Relaxed structures: I4/mmm TiAl3(001) on F-43m CdS(110)

10 cells of TiAl3(001) on 6 of CdS(110), with [3-10] along [001]; the film is strained by +3.1% and −2.8% in the plane and +0.2% along its normal. The learned potential PET-MAD placed the film on the substrate, for up to three pairs of terminations. DFT then relaxed up to 6 Å on each side of the interface, with the rest of the substrate held and the rest of the film rigid, and the same atoms of each slab alone.

The interface (90 Al, 66 Cd, 66 S and 30 Ti atoms), relaxed in r2SCAN+rVV10:
252
Lattice="0 11.7241 0 -12.4352 0 0 0 0 48" pbc="T T F"
S -10.355 1.59 7.195
S -6.21 1.59 7.195
S -2.065 1.59 7.195
S -10.355 7.452 7.195
S -6.21 7.452 7.195
S -2.065 7.452 7.195
Cd -12.429 0.443 7.843
Cd -8.283 0.443 7.843
Cd -4.138 0.443 7.843
Cd -12.429 6.305 7.843
Cd -8.283 6.305 7.843
Cd -4.138 6.305 7.843
Cd -10.358 2.964 9.292
Cd -6.213 2.964 9.292
Cd -2.067 2.964 9.292
Cd -10.358 8.827 9.292
Cd -6.213 8.827 9.292
Cd -2.067 8.827 9.292
S -12.43 4.418 9.461
S -8.285 4.418 9.461
S -4.14 4.418 9.461
S -12.43 10.28 9.461
S -8.285 10.28 9.461
S -4.14 10.28 9.461
S -10.359 1.511 11.432
S -6.214 1.511 11.432
S -2.069 1.511 11.432
S -10.359 7.373 11.432
S -6.214 7.373 11.432
S -2.069 7.373 11.432
Cd -12.432 0.048 11.526
Cd -8.287 0.048 11.526
Cd -4.142 0.048 11.526
Cd -12.432 5.91 11.526
Cd -8.287 5.91 11.526
Cd -4.142 5.91 11.526
Cd -10.363 2.931 13.537
Cd -6.218 2.931 13.537
Cd -2.072 2.931 13.537
S -8.29 4.396 13.537
S -4.145 4.396 13.537
S 0 4.396 13.537
Cd -10.363 8.793 13.537
Cd -6.218 8.793 13.537
Cd -2.072 8.793 13.537
S -8.29 10.258 13.537
S -4.145 10.258 13.537
S 0 10.258 13.537
Cd -8.29 0 15.609
Cd -4.145 0 15.609
Cd 0 0 15.609
S -10.363 1.466 15.609
S -6.218 1.466 15.609
S -2.072 1.466 15.609
Cd -8.29 5.862 15.609
Cd -4.145 5.862 15.609
Cd 0 5.862 15.609
S -10.363 7.327 15.609
S -6.218 7.327 15.609
S -2.072 7.327 15.609
Cd -10.363 2.931 17.682
Cd -6.218 2.931 17.682
Cd -2.072 2.931 17.682
S -8.29 4.396 17.682
S -4.145 4.396 17.682
S 0 4.396 17.682
Cd -10.363 8.793 17.682
Cd -6.218 8.793 17.682
Cd -2.072 8.793 17.682
S -8.29 10.258 17.682
S -4.145 10.258 17.682
S 0 10.258 17.682
Cd -8.29 0 19.754
Cd -4.145 0 19.754
Cd 0 0 19.754
S -10.363 1.466 19.754
S -6.218 1.466 19.754
S -2.072 1.466 19.754
Cd -8.29 5.862 19.754
Cd -4.145 5.862 19.754
Cd 0 5.862 19.754
S -10.363 7.327 19.754
S -6.218 7.327 19.754
S -2.072 7.327 19.754
Cd -10.363 2.931 21.827
Cd -6.218 2.931 21.827
Cd -2.072 2.931 21.827
S -8.29 4.396 21.827
S -4.145 4.396 21.827
S 0 4.396 21.827
Cd -10.363 8.793 21.827
Cd -6.218 8.793 21.827
Cd -2.072 8.793 21.827
S -8.29 10.258 21.827
S -4.145 10.258 21.827
S 0 10.258 21.827
Cd -8.3 0.131 23.774
Cd -0.007 5.93 23.808
Cd -4.087 0.029 23.868
Cd -0.136 0.005 23.875
S -10.463 1.422 23.869
S -6.171 1.454 23.854
Cd -8.245 5.923 23.862
Cd -4.156 5.853 23.916
S -10.352 7.34 23.929
S -2.079 7.338 23.921
S -2.105 1.593 24.007
S -6.193 7.389 23.993
S -8.373 4.181 25.679
S -8.294 10.317 25.739
S -3.921 10.175 25.832
Cd -10.56 2.919 25.866
S -0.107 4.472 25.862
Cd -10.358 8.884 25.92
Cd -6.198 2.869 25.972
Cd -6.145 8.999 25.99
S -0.009 10.335 25.969
S -4.251 4.519 26.069
Cd -1.926 8.622 26.116
Cd -2.198 3.029 26.16
S -5.835 1.18 27.809
Cd -8.405 11.58 27.922
Cd -8.492 5.115 27.992
Cd -11.945 5.553 28.02
Cd -11.531 11.574 27.993
Cd -5.543 5.558 28.065
Cd -3.354 11.213 28.05
S -1.585 1.641 28.3
S -1.752 7.372 28.386
S -10.405 2.589 28.476
S -10.333 8.393 28.504
S -6.466 9.407 28.591
Ti -6.026 1.914 30.013
Al -9.674 6.603 30.14
Ti -12.257 7.722 30.097
Ti -8.438 8.957 30.127
Al -2.297 9.007 30.113
Ti -9.827 0.773 30.17
Ti -2.29 3.031 30.175
Ti -10.899 4.251 30.236
Ti -3.428 6.591 30.166
Al -5.931 7.709 30.166
Ti -1.127 11.393 30.172
Al -12.253 1.978 30.31
Al -8.428 3.108 30.27
Ti -7.184 5.429 30.327
Al -11.043 10.1 30.261
Ti -4.792 10.089 30.269
Al -4.71 4.235 30.381
Al -1.006 5.319 30.381
Al -7.299 11.335 30.495
Al -3.608 0.746 30.573
Al -10.358 2.512 32.349
Al -11.583 6.016 32.333
Al -7.864 7.186 32.332
Al -1.646 7.224 32.313
Al -10.347 8.347 32.309
Al -4.133 8.339 32.342
Al -0.408 9.533 32.312
Al -11.618 0.149 32.355
Al -5.426 0.154 32.411
Al -1.65 1.325 32.379
Al -7.919 1.35 32.405
Al -4.138 2.527 32.445
Al -6.621 3.67 32.383
Al -0.397 3.667 32.415
Al -9.106 4.859 32.366
Al -2.878 4.854 32.375
Al -5.375 6.024 32.385
Al -6.604 9.478 32.363
Al -9.151 10.704 32.35
Al -2.886 10.654 32.38
Al -9.743 0.735 34.493
Ti -3.519 0.732 34.484
Ti -12.225 1.909 34.48
Al -6.013 1.914 34.512
Ti -8.498 3.077 34.488
Al -2.271 3.087 34.516
Al -10.978 4.26 34.489
Ti -4.761 4.259 34.495
Al -7.263 5.431 34.491
Ti -1.031 5.438 34.484
Ti -9.749 6.608 34.471
Al -3.516 6.612 34.479
Al -12.226 7.779 34.452
Ti -6.007 7.765 34.489
Al -8.489 8.941 34.461
Ti -2.268 8.948 34.473
Ti -10.974 10.115 34.46
Al -4.76 10.1 34.491
Ti -7.248 11.287 34.481
Al -1.023 11.284 34.489
Al -11.603 0.151 36.606
Al -5.384 0.152 36.624
Al -7.872 1.323 36.606
Al -1.653 1.324 36.624
Al -10.358 2.496 36.624
Al -4.142 2.496 36.606
Al -6.627 3.669 36.624
Al -0.411 3.668 36.606
Al -9.116 4.841 36.606
Al -2.897 4.841 36.624
Al -11.601 6.014 36.624
Al -5.385 6.013 36.606
Al -7.871 7.186 36.624
Al -1.655 7.186 36.606
Al -10.359 8.358 36.606
Al -4.14 8.358 36.624
Al -6.629 9.53 36.606
Al -0.41 9.531 36.624
Al -9.114 10.703 36.624
Al -2.898 10.703 36.606
Al -3.519 0.739 38.704
Al -12.223 1.911 38.704
Al -8.493 3.083 38.704
Al -4.762 4.256 38.704
Al -1.032 5.428 38.704
Al -9.736 6.601 38.704
Al -6.006 7.773 38.704
Al -2.275 8.945 38.704
Al -10.98 10.118 38.704
Al -7.249 11.29 38.704
Ti -9.735 0.738 38.764
Ti -6.004 1.91 38.764
Ti -2.273 3.082 38.764
Ti -10.978 4.255 38.764
Ti -7.247 5.427 38.764
Ti -3.517 6.599 38.764
Ti -12.222 7.772 38.764
Ti -8.491 8.944 38.764
Ti -4.76 10.117 38.764
Ti -1.03 11.289 38.764
Al -11.604 0.153 40.808
Al -5.384 0.154 40.81
Al -7.873 1.325 40.808
Al -1.653 1.327 40.81
Al -10.358 2.499 40.81
Al -4.143 2.498 40.808
Al -6.628 3.671 40.81
Al -0.412 3.67 40.808
Al -9.117 4.842 40.808
Al -2.897 4.844 40.81
Al -11.602 6.016 40.81
Al -5.386 6.015 40.808
Al -7.871 7.189 40.81
Al -1.656 7.187 40.808
Al -10.36 8.36 40.808
Al -4.141 8.361 40.81
Al -6.63 9.532 40.808
Al -0.41 9.533 40.81
Al -9.115 10.706 40.81
Al -2.899 10.704 40.808

The strained slab of I4/mmm TiAl3(001) alone (90 Al and 30 Ti atoms), relaxed in r2SCAN+rVV10:
120
Lattice="0 11.7241 0 -12.4352 0 0 0 0 24" pbc="T T F"
Al -3.521 0.748 6.666
Ti -9.744 0.751 6.749
Al -12.227 1.928 6.666
Ti -6.004 1.926 6.749
Al -8.494 3.093 6.666
Ti -2.282 3.095 6.749
Ti -10.977 4.27 6.749
Al -4.765 4.272 6.667
Ti -7.256 5.439 6.749
Al -1.033 5.437 6.667
Al -9.739 6.617 6.667
Ti -3.517 6.615 6.749
Ti -12.23 7.784 6.749
Al -6.008 7.782 6.666
Ti -8.492 8.96 6.749
Al -2.278 8.962 6.667
Al -10.982 10.128 6.667
Ti -4.769 10.129 6.749
Al -7.253 11.307 6.667
Ti -1.03 11.305 6.749
Al -11.604 0.166 8.842
Al -5.386 0.165 8.843
Al -7.874 1.338 8.844
Al -1.656 1.338 8.84
Al -10.361 2.51 8.843
Al -4.143 2.51 8.842
Al -6.63 3.683 8.84
Al -0.412 3.682 8.844
Al -9.117 4.855 8.842
Al -2.899 4.855 8.842
Al -11.604 6.027 8.84
Al -5.386 6.027 8.843
Al -7.873 7.2 8.843
Al -1.656 7.2 8.842
Al -10.361 8.372 8.843
Al -4.143 8.372 8.84
Al -6.63 9.545 8.842
Al -0.412 9.545 8.842
Al -9.117 10.717 8.84
Al -2.899 10.717 8.843
Al -9.739 0.751 10.964
Ti -3.522 0.751 11.013
Ti -12.225 1.924 11.013
Al -6.008 1.925 10.964
Ti -8.496 3.096 11.012
Al -2.278 3.096 10.964
Al -10.982 4.27 10.964
Ti -4.764 4.269 11.013
Al -7.252 5.441 10.964
Ti -1.035 5.441 11.012
Ti -9.738 6.614 11.013
Al -3.521 6.614 10.964
Al -12.226 7.785 10.964
Ti -6.009 7.786 11.012
Al -8.495 8.959 10.964
Ti -2.277 8.959 11.013
Ti -10.983 10.13 11.012
Al -4.765 10.13 10.964
Ti -7.251 11.304 11.012
Al -1.034 11.304 10.964
Al -11.605 0.165 13.127
Al -5.386 0.166 13.145
Al -7.875 1.338 13.127
Al -1.655 1.338 13.145
Al -10.36 2.51 13.145
Al -4.144 2.51 13.127
Al -6.629 3.683 13.145
Al -0.413 3.682 13.127
Al -9.118 4.855 13.127
Al -2.899 4.855 13.145
Al -11.604 6.028 13.145
Al -5.388 6.027 13.127
Al -7.873 7.2 13.145
Al -1.657 7.2 13.127
Al -10.362 8.372 13.127
Al -4.142 8.373 13.145
Al -6.631 9.544 13.127
Al -0.412 9.545 13.145
Al -9.116 10.717 13.145
Al -2.901 10.717 13.127
Al -3.521 0.753 15.224
Al -12.225 1.925 15.224
Al -8.495 3.098 15.224
Al -4.764 4.27 15.224
Al -1.034 5.442 15.224
Al -9.738 6.615 15.224
Al -6.008 7.787 15.224
Al -2.277 8.96 15.224
Al -10.982 10.132 15.224
Al -7.251 11.304 15.224
Ti -9.737 0.752 15.284
Ti -6.006 1.924 15.284
Ti -2.276 3.096 15.284
Ti -10.98 4.269 15.284
Ti -7.25 5.441 15.284
Ti -3.519 6.614 15.284
Ti -12.224 7.786 15.284
Ti -8.493 8.958 15.284
Ti -4.763 10.131 15.284
Ti -1.032 11.303 15.284
Al -11.606 0.167 17.328
Al -5.386 0.168 17.33
Al -7.875 1.339 17.328
Al -1.656 1.341 17.33
Al -10.36 2.513 17.33
Al -4.145 2.512 17.328
Al -6.63 3.686 17.33
Al -0.414 3.684 17.328
Al -9.119 4.856 17.328
Al -2.899 4.858 17.33
Al -11.604 6.03 17.33
Al -5.388 6.029 17.328
Al -7.873 7.203 17.33
Al -1.658 7.201 17.328
Al -10.363 8.374 17.328
Al -4.143 8.375 17.33
Al -6.632 9.546 17.328
Al -0.412 9.547 17.33
Al -9.117 10.72 17.33
Al -2.901 10.719 17.328

The interface (90 Al, 66 Cd, 66 S and 30 Ti atoms), relaxed in r2SCAN+rVV10:
252
Lattice="0 11.7241 0 -12.4352 0 0 0 0 48" pbc="T T F"
S -10.355 1.59 7.128
S -6.21 1.59 7.128
S -2.065 1.59 7.128
S -10.355 7.452 7.128
S -6.21 7.452 7.128
S -2.065 7.452 7.128
Cd -12.429 0.443 7.777
Cd -8.283 0.443 7.777
Cd -4.138 0.443 7.777
Cd -12.429 6.305 7.777
Cd -8.283 6.305 7.777
Cd -4.138 6.305 7.777
Cd -10.358 2.964 9.225
Cd -6.213 2.964 9.225
Cd -2.067 2.964 9.225
Cd -10.358 8.827 9.225
Cd -6.213 8.827 9.225
Cd -2.067 8.827 9.225
S -12.43 4.418 9.394
S -8.285 4.418 9.394
S -4.14 4.418 9.394
S -12.43 10.28 9.394
S -8.285 10.28 9.394
S -4.14 10.28 9.394
S -10.359 1.511 11.366
S -6.214 1.511 11.366
S -2.069 1.511 11.366
S -10.359 7.373 11.366
S -6.214 7.373 11.366
S -2.069 7.373 11.366
Cd -12.432 0.048 11.46
Cd -8.287 0.048 11.46
Cd -4.142 0.048 11.46
Cd -12.432 5.91 11.46
Cd -8.287 5.91 11.46
Cd -4.142 5.91 11.46
Cd -10.363 2.931 13.47
Cd -6.218 2.931 13.47
Cd -2.072 2.931 13.47
S -8.29 4.396 13.47
S -4.145 4.396 13.47
S 0 4.396 13.47
Cd -10.363 8.793 13.47
Cd -6.218 8.793 13.47
Cd -2.072 8.793 13.47
S -8.29 10.258 13.47
S -4.145 10.258 13.47
S 0 10.258 13.47
Cd -8.29 0 15.543
Cd -4.145 0 15.543
Cd 0 0 15.543
S -10.363 1.466 15.543
S -6.218 1.466 15.543
S -2.072 1.466 15.543
Cd -8.29 5.862 15.543
Cd -4.145 5.862 15.543
Cd 0 5.862 15.543
S -10.363 7.327 15.543
S -6.218 7.327 15.543
S -2.072 7.327 15.543
Cd -10.363 2.931 17.615
Cd -6.218 2.931 17.615
Cd -2.072 2.931 17.615
S -8.29 4.396 17.615
S -4.145 4.396 17.615
S 0 4.396 17.615
Cd -10.363 8.793 17.615
Cd -6.218 8.793 17.615
Cd -2.072 8.793 17.615
S -8.29 10.258 17.615
S -4.145 10.258 17.615
S 0 10.258 17.615
Cd -8.29 0 19.688
Cd -4.145 0 19.688
Cd 0 0 19.688
S -10.363 1.466 19.688
S -6.218 1.466 19.688
S -2.072 1.466 19.688
Cd -8.29 5.862 19.688
Cd -4.145 5.862 19.688
Cd 0 5.862 19.688
S -10.363 7.327 19.688
S -6.218 7.327 19.688
S -2.072 7.327 19.688
Cd -10.363 2.931 21.76
Cd -6.218 2.931 21.76
Cd -2.072 2.931 21.76
S -8.29 4.396 21.76
S -4.145 4.396 21.76
S 0 4.396 21.76
Cd -10.363 8.793 21.76
Cd -6.218 8.793 21.76
Cd -2.072 8.793 21.76
S -8.29 10.258 21.76
S -4.145 10.258 21.76
S 0 10.258 21.76
Cd -12.369 0.138 23.707
Cd -8.292 0.097 23.763
Cd -4.158 0.064 23.772
S -6.216 1.515 23.831
Cd -0.089 5.83 23.829
Cd -8.317 5.921 23.755
S -10.445 7.258 23.779
S -6.206 7.296 23.812
S -2.138 7.313 23.85
S -2.056 1.485 23.88
Cd -4.165 5.802 23.868
S -10.334 1.588 23.956
S -8.413 10.131 25.63
S -0.055 10.186 25.584
S -8.28 4.448 25.791
Cd -2.268 8.901 25.798
S -4.293 10.365 25.848
Cd -6.181 3.019 25.899
S -4.004 4.256 25.899
S -0.021 4.377 25.916
Cd -10.483 8.658 25.865
Cd -6.296 8.741 25.901
Cd -1.973 2.719 26.101
Cd -10.318 3.029 26.088
S -6.859 1.544 27.79
Cd -7.803 5.792 27.825
S -5.748 7.325 27.905
Cd -8.528 11.028 27.919
Cd -0.116 10.465 28.017
Cd -5.2 11.29 28.02
Cd -0.484 5.512 28.092
S -9.719 7.647 28.114
S -1.702 8.13 28.212
Cd -3.597 5.007 28.252
S -2.058 1.465 28.577
S -10.769 2.338 28.697
Al -6.647 1.874 30.11
Al -10.388 6.443 30.115
Al -6.595 7.552 30.14
Al -9.128 8.825 30.145
Al -2.891 8.732 30.196
Al -10.253 0.546 30.321
Al -0.368 1.778 30.337
Al -2.905 2.909 30.319
Al -11.588 4.157 30.334
Al -5.386 4.187 30.284
Al -0.418 7.602 30.284
Al -5.264 9.867 30.307
Al -11.549 10.053 30.347
Al -4.122 0.511 30.389
Al -9.1 2.956 30.359
Al -7.854 5.202 30.356
Al -1.718 5.245 30.361
Al -7.763 11.094 30.353
Al -1.563 11.114 30.4
Al -4.179 6.497 30.462
Ti -8.431 1.167 32.244
Ti -4.763 2.33 32.213
Al -8.498 7.025 32.247
Ti -10.963 8.194 32.187
Ti -7.225 9.325 32.212
Ti -12.185 0.044 32.31
Ti -0.997 3.515 32.259
Ti -9.739 4.704 32.282
Ti -6.003 5.881 32.329
Ti -2.24 7.024 32.286
Ti -3.425 10.534 32.289
Al -2.252 1.181 32.406
Al -10.916 2.355 32.391
Al -7.224 3.531 32.393
Al -3.535 4.683 32.438
Al -12.207 5.866 32.429
Al -4.732 8.214 32.429
Al -0.973 9.372 32.375
Al -9.681 10.536 32.397
Al -5.947 11.673 32.357
Al -10.327 0.591 34.447
Al -4.105 0.589 34.433
Al -6.593 1.738 34.432
Al -0.379 1.764 34.439
Al -9.081 2.93 34.433
Al -5.368 4.098 34.442
Al -7.856 5.289 34.436
Al -1.628 5.277 34.442
Al -10.327 6.455 34.418
Al -6.612 7.625 34.42
Al -9.078 8.781 34.431
Al -2.845 8.79 34.437
Al -11.567 9.959 34.432
Al -7.837 11.124 34.423
Al -2.872 2.928 34.459
Al -11.563 4.099 34.452
Al -4.119 6.44 34.465
Al -0.373 7.62 34.454
Al -5.351 9.975 34.457
Al -1.622 11.147 34.456
Al -12.195 0 36.618
Ti -5.975 0 36.553
Al -8.465 1.172 36.618
Ti -2.245 1.172 36.553
Ti -10.95 2.344 36.553
Al -4.734 2.344 36.618
Ti -7.219 3.517 36.553
Al -1.004 3.517 36.618
Al -9.708 4.689 36.618
Ti -3.488 4.689 36.553
Ti -12.193 5.862 36.553
Al -5.978 5.862 36.618
Ti -8.462 7.034 36.553
Al -2.247 7.034 36.618
Al -10.952 8.206 36.618
Ti -4.732 8.206 36.553
Al -7.221 9.379 36.618
Ti -1.001 9.379 36.553
Ti -9.706 10.551 36.553
Al -3.491 10.551 36.618
Al -10.331 0.587 38.751
Al -4.113 0.589 38.766
Al -6.6 1.759 38.751
Al -0.382 1.762 38.766
Al -9.087 2.934 38.766
Al -2.87 2.932 38.751
Al -11.574 4.104 38.751
Al -5.356 4.106 38.766
Al -7.844 5.277 38.751
Al -1.626 5.279 38.766
Al -4.113 6.449 38.751
Al -10.331 6.451 38.766
Al -6.6 7.624 38.766
Al -0.382 7.621 38.751
Al -9.087 8.794 38.751
Al -2.869 8.796 38.766
Al -11.574 9.968 38.766
Al -5.357 9.966 38.751
Al -7.844 11.141 38.766
Al -1.626 11.139 38.751
Ti -12.196 0.002 40.808
Ti -8.466 1.174 40.808
Ti -4.735 2.346 40.808
Ti -1.004 3.519 40.808
Ti -9.709 4.691 40.808
Ti -5.979 5.863 40.808
Ti -2.248 7.036 40.808
Ti -10.953 8.208 40.808
Ti -7.222 9.381 40.808
Ti -3.492 10.553 40.808
Al -5.978 0.002 40.911
Al -2.248 1.175 40.911
Al -10.952 2.347 40.911
Al -7.222 3.519 40.911
Al -3.491 4.692 40.911
Al -12.196 5.864 40.911
Al -8.465 7.037 40.911
Al -4.735 8.209 40.911
Al -1.004 9.382 40.911
Al -9.709 10.554 40.911

The strained slab of I4/mmm TiAl3(001) alone (90 Al and 30 Ti atoms), relaxed in r2SCAN+rVV10:
120
Lattice="0 11.7241 0 -12.4352 0 0 0 0 24" pbc="T T F"
Al -10.316 0.576 6.689
Al -4.1 0.576 6.694
Al -0.367 1.749 6.694
Al -6.587 1.75 6.689
Al -9.074 2.921 6.694
Al -2.855 2.921 6.689
Al -11.561 4.095 6.69
Al -5.341 4.094 6.694
Al -7.83 5.266 6.69
Al -1.612 5.266 6.694
Al -10.316 6.439 6.694
Al -4.1 6.44 6.689
Al -6.587 7.611 6.694
Al -0.368 7.61 6.689
Al -9.074 8.785 6.689
Al -2.854 8.784 6.694
Al -11.561 9.956 6.694
Al -5.342 9.955 6.689
Al -7.828 11.128 6.694
Al -1.613 11.13 6.689
Ti -8.452 1.162 8.694
Ti -4.721 2.335 8.695
Ti -0.991 3.507 8.695
Ti -9.695 4.68 8.695
Ti -5.965 5.852 8.695
Ti -2.234 7.024 8.695
Ti -10.939 8.197 8.695
Ti -7.208 9.369 8.695
Ti -3.478 10.542 8.695
Ti -12.182 11.714 8.695
Al -2.234 1.163 8.792
Al -10.939 2.335 8.792
Al -7.208 3.507 8.792
Al -3.478 4.68 8.792
Al -12.182 5.852 8.792
Al -8.452 7.024 8.792
Al -4.721 8.197 8.792
Al -0.991 9.37 8.792
Al -9.695 10.542 8.792
Al -5.965 11.714 8.792
Al -4.1 0.576 10.847
Al -0.369 1.748 10.847
Al -9.074 2.92 10.847
Al -5.344 4.093 10.847
Al -1.613 5.265 10.847
Al -10.318 6.438 10.847
Al -6.587 7.61 10.847
Al -2.857 8.782 10.847
Al -11.561 9.955 10.847
Al -7.831 11.127 10.847
Al -10.317 0.576 10.86
Al -6.587 1.748 10.86
Al -2.857 2.921 10.86
Al -11.561 4.093 10.86
Al -7.83 5.266 10.86
Al -4.1 6.438 10.86
Al -0.369 7.61 10.86
Al -9.074 8.783 10.86
Al -5.343 9.955 10.86
Al -1.613 11.127 10.86
Al -8.454 1.161 13.032
Ti -2.235 1.161 12.968
Ti -10.939 2.334 12.968
Al -4.724 2.334 13.032
Ti -7.209 3.506 12.968
Al -0.993 3.506 13.032
Al -9.698 4.678 13.032
Ti -3.478 4.678 12.968
Ti -12.183 5.851 12.968
Al -5.967 5.851 13.032
Ti -8.452 7.023 12.968
Al -2.237 7.023 13.032
Al -10.941 8.196 13.032
Ti -4.722 8.196 12.968
Al -7.211 9.368 13.032
Ti -0.991 9.368 12.968
Ti -9.696 10.54 12.968
Al -3.48 10.54 13.032
Al -12.185 11.713 13.032
Ti -5.965 11.713 12.968
Al -10.32 0.576 15.165
Al -4.103 0.579 15.18
Al -6.59 1.749 15.165
Al -0.372 1.751 15.18
Al -9.077 2.923 15.18
Al -2.859 2.921 15.165
Al -11.564 4.093 15.165
Al -5.346 4.096 15.18
Al -7.833 5.266 15.165
Al -1.616 5.268 15.18
Al -10.32 6.441 15.18
Al -4.103 6.438 15.165
Al -6.59 7.613 15.18
Al -0.372 7.611 15.165
Al -9.077 8.783 15.165
Al -2.859 8.785 15.18
Al -11.564 9.958 15.18
Al -5.346 9.956 15.165
Al -7.833 11.13 15.18
Al -1.616 11.128 15.165
Ti -8.455 1.163 17.223
Ti -4.725 2.336 17.223
Ti -0.994 3.508 17.223
Ti -9.699 4.68 17.223
Ti -5.968 5.853 17.223
Ti -2.238 7.025 17.223
Ti -10.942 8.198 17.223
Ti -7.212 9.37 17.223
Ti -3.481 10.543 17.223
Ti -12.186 11.715 17.223
Al -2.237 1.164 17.325
Al -10.942 2.336 17.325
Al -7.211 3.509 17.325
Al -3.481 4.681 17.325
Al -12.186 5.854 17.325
Al -8.455 7.026 17.325
Al -4.724 8.198 17.325
Al -0.994 9.371 17.325
Al -9.698 10.543 17.325
Al -5.968 11.716 17.325
